Relaxed crystal structures

Ag2ReO4 (I-42m), relaxed in r2SCAN:
{"group": "I-42m", "cell": {"a": 8.373, "c": 11.833}, "sites": [["Ag", "8i", 0.1165, 0.1165, 0.0777], ["Re", "4d", 0, 0.5, 0.25], ["O", "16j", 0.0931, 0.3592, 0.1657]]}

Ag5Re3O12 (P-4), no spin, relaxed in r2SCAN:
{"group": "P-4", "cell": {"a": 6.7, "c": 7.906}, "sites": [["Ag", "4h", 0.1924, 0.063, 0.1233], ["Ag", "1d", 0.5, 0.5, 0.5], ["Re", "1c", 0.5, 0.5, 0], ["Re", "2g", 0, 0.5, 0.4757], ["O", "4h", 0.4742, 0.2864, 0.1222], ["O", "4h", 0.2901, 1.0032, 0.3977], ["O", "4h", 0.5037, 0.2099, 0.6531]]}

Ag4MoO4 (F-43m), relaxed in r2SCAN:
{"group": "F-43m", "cell": {"a": 8.897}, "sites": [["Ag", "16e", 0.1084, 0.1084, 0.1084], ["Mo", "4b", 0.5, 0.5, 0.5], ["O", "16e", 0.3845, 0.3845, 0.3845]]}

Ag4MoO4 (P-4m2), no spin, relaxed in r2SCAN:
{"group": "P-4m2", "cell": {"a": 6.189, "c": 4.052}, "sites": [["Ag", "4j", 0.2229, 0, 0.2446], ["Mo", "1c", 0.5, 0.5, 0.5], ["O", "4k", 0.258, 0.5, 0.7363]]}

Ag4WO4 (F-43m), relaxed in r2SCAN:
{"group": "F-43m", "cell": {"a": 8.925}, "sites": [["Ag", "16e", 0.1079, 0.1079, 0.1079], ["W", "4b", 0.5, 0.5, 0.5], ["O", "16e", 0.3843, 0.3843, 0.3843]]}

Ag5Re3O12 (P1), no spin, relaxed in r2SCAN:
{"group": "P1", "cell": {"a": 7.078, "b": 7.266, "c": 7.392, "alpha": 97.24, "beta": 89.03, "gamma": 95.04}, "sites": [["Ag", "1a", 0.192, 0.063, 0.123], ["Ag", "1a", 0.8964, 0.7971, 0.0999], ["Ag", "1a", 0.141, 0.8153, 0.8131], ["Ag", "1a", 0.8951, 0.0817, 0.8956], ["Ag", "1a", 0.4102, 0.3857, 0.454], ["Re", "1a", 0.5229, 0.4385, -0.044], ["Re", "1a", 0.5387, -0.1082, 0.4909], ["Re", "1a", -0.0504, 0.4396, 0.4174], ["O", "1a", 0.3859, 0.3591, 0.1334], ["O", "1a", 0.5616, 0.6781, -0.0125], ["O", "1a", 0.3994, 0.3681, 0.7558], ["O", "1a", 0.7406, 0.346, 0.9467], ["O", "1a", 0.4193, 0.0171, 0.3522], ["O", "1a", 0.6992, -0.2369, 0.3622], ["O", "1a", 0.6606, 0.0416, 0.657], ["O", "1a", 0.3763, 0.7407, 0.5926], ["O", "1a", 0.0894, 0.2534, 0.4158], ["O", "1a", -0.0369, 0.5717, 0.6293], ["O", "1a", 0.0328, 0.5717, 0.2494], ["O", "1a", 0.7185, 0.3499, 0.3732]]}

Ag2ReO4 (P3m1), relaxed in r2SCAN:
{"group": "P3m1", "cell": {"a": 6.569, "c": 6.835}, "sites": [["Ag", "3d", 0.1379, 0.8621, 0], ["Ag", "1a", 0, 0, 0.3324], ["Re", "1b", "1/3", "2/3", 0.4312], ["Re", "1c", "2/3", "1/3", 0.7612], ["O", "1b", "1/3", "2/3", 0.174], ["O", "3d", 0.1891, 0.8109, 0.5106], ["O", "3d", 0.5233, 0.4767, 0.8513], ["O", "1c", "2/3", "1/3", 0.5115]]}

Ag5Re3O12 (P321), relaxed in r2SCAN:
{"group": "P321", "cell": {"a": 9.003, "c": 4.959}, "sites": [["Ag", "3e", 0.171, 0, 0], ["Ag", "2d", "1/3", "2/3", 0.9966], ["Re", "3f", 0.5027, 0, 0.5], ["O", "6g", 0.4447, 0.1012, 0.256], ["O", "6g", 0.6866, 0.1447, 0.6699]]}

Ag2ReO4 (P3m1), relaxed in PBEsol:
{"group": "P3m1", "cell": {"a": 6.448, "c": 7.148}, "sites": [["Ag", "3d", 0.1394, 0.8606, 0], ["Ag", "1a", 0, 0, 0.3162], ["Re", "1b", "1/3", "2/3", 0.4118], ["Re", "1c", "2/3", "1/3", 0.7593], ["O", "1b", "1/3", "2/3", 0.1644], ["O", "3d", 0.1861, 0.8139, 0.4877], ["O", "3d", 0.5196, 0.4804, 0.8445], ["O", "1c", "2/3", "1/3", 0.5204]]}
